Relaxed surfaces of LaAlO3 (R-3c)

Miller indices refer to the conventional cell with roughly a = 5.4 Å, c = 13.1 Å. A slab's termination, or an adsorbate's site, needn't be the most stable one. Unless it was free, the lattice is the bulk crystal's, which may come from another functional.

A (01-12) slab (6 Al, 6 La and 18 O atoms), relaxed in PBEsol with the first 10 atoms held:
30
Lattice="5.3359 0 0 0 5.3532 0 0 0 25.2234" pbc="T T F"
O 1.255 3.919 11.599
O 3.923 4.111 11.599
Al 0.017 0 11.735
Al 2.685 2.677 11.735
O 1.448 1.242 11.87
O 4.116 1.434 11.87
La 2.694 0 13.624
La 0.026 2.677 13.624
O 2.694 2.869 13.624
O 0.026 5.161 13.624
O 1.336 1.348 7.907
O 4.004 1.329 7.907
Al 0.01 0.023 7.999
Al 2.678 2.653 7.999
O 1.35 4.02 8.037
O 4.018 4.01 8.037
La 0.007 2.682 9.63
La 2.675 5.347 9.63
O 0.02 0.148 9.871
O 2.688 2.529 9.871
O 4.009 1.319 15.513
O 1.341 1.358 15.513
Al 2.696 2.696 15.509
Al 0.028 5.334 15.509
O 1.384 4.038 15.751
O 4.052 3.992 15.751
La 2.709 0.088 17.289
La 0.041 2.588 17.289
O 0.018 0.219 17.522
O 2.686 2.458 17.522

A (02-27) slab (16 Al, 16 La and 48 O atoms), relaxed in PBEsol with the first 30 atoms held:
80
Lattice="5.3532 0 0 2.6766 13.8814 0 0 0 27.157" pbc="T T F"
O 2.485 5.087 11.452
La 5.353 5.087 11.452
O 4.111 11.899 11.556
Al 5.353 13.312 11.815
O 3.919 0.844 12.074
La 2.677 7.655 12.178
O 5.545 7.655 12.178
O 1.242 0.584 12.282
Al 5.353 1.998 12.541
O 4.111 3.411 12.8
O 2.485 10.222 12.904
La 5.353 10.222 12.904
O 1.434 3.151 13.009
Al 2.677 4.565 13.267
O 3.919 5.978 13.526
La 2.677 12.789 13.631
O 5.545 12.789 13.631
O 1.242 5.719 13.735
Al 5.353 7.132 13.994
O 4.111 8.545 14.253
La 2.677 1.475 14.357
O 5.161 1.475 14.357
O 6.788 8.286 14.461
Al 2.677 9.699 14.72
O 3.919 11.112 14.979
O 2.869 4.042 15.083
La 5.353 4.042 15.083
O 6.596 10.853 15.188
Al 5.353 12.266 15.446
O 4.111 13.679 15.705
O 5.617 12.972 7.66
O 2.921 6.47 7.821
La 5.239 6.201 8.041
Al 2.674 0.655 8.346
O 5.175 8.617 8.446
O 1.281 1.716 8.46
La 2.737 8.685 8.723
O 4.068 1.66 8.765
Al 5.386 2.943 9.004
O 1.208 4.429 9.062
O 2.914 11.251 9.207
La 5.327 11.383 9.197
O 4.043 4.292 9.262
Al 2.65 5.563 9.512
O 1.371 6.957 9.89
La 2.677 13.841 10.045
O 5.116 13.832 10.034
O 4.069 6.805 10.111
Al 5.369 8.202 10.383
O 6.649 9.548 10.567
O 5.554 2.545 10.762
La 2.694 2.592 10.763
O 3.938 9.333 10.796
Al 2.689 10.763 11.065
O 6.768 12.15 11.281
O 5.191 6.567 15.766
O 6.792 13.415 15.91
La 2.665 6.547 15.95
Al 5.365 0.931 16.183
O 1.266 2.37 16.346
O 2.854 9.229 16.495
O 3.984 2.157 16.605
La 5.354 9.109 16.583
Al 2.708 3.511 17.014
O 5.127 11.718 17.22
O 1.32 4.828 17.265
La 2.672 11.681 17.255
O 4.156 4.682 17.438
Al 5.335 6.18 17.545
O 6.687 7.449 17.827
O 0.197 0.521 18.037
O 3.996 7.375 17.958
La 2.694 0.338 18.087
Al 2.715 8.69 18.247
La 5.485 2.909 18.481
O 6.747 10.015 18.535
O 2.422 2.665 18.699
O 3.944 9.99 18.791
Al 5.353 11.032 18.939
O 5.634 12.598 19.604
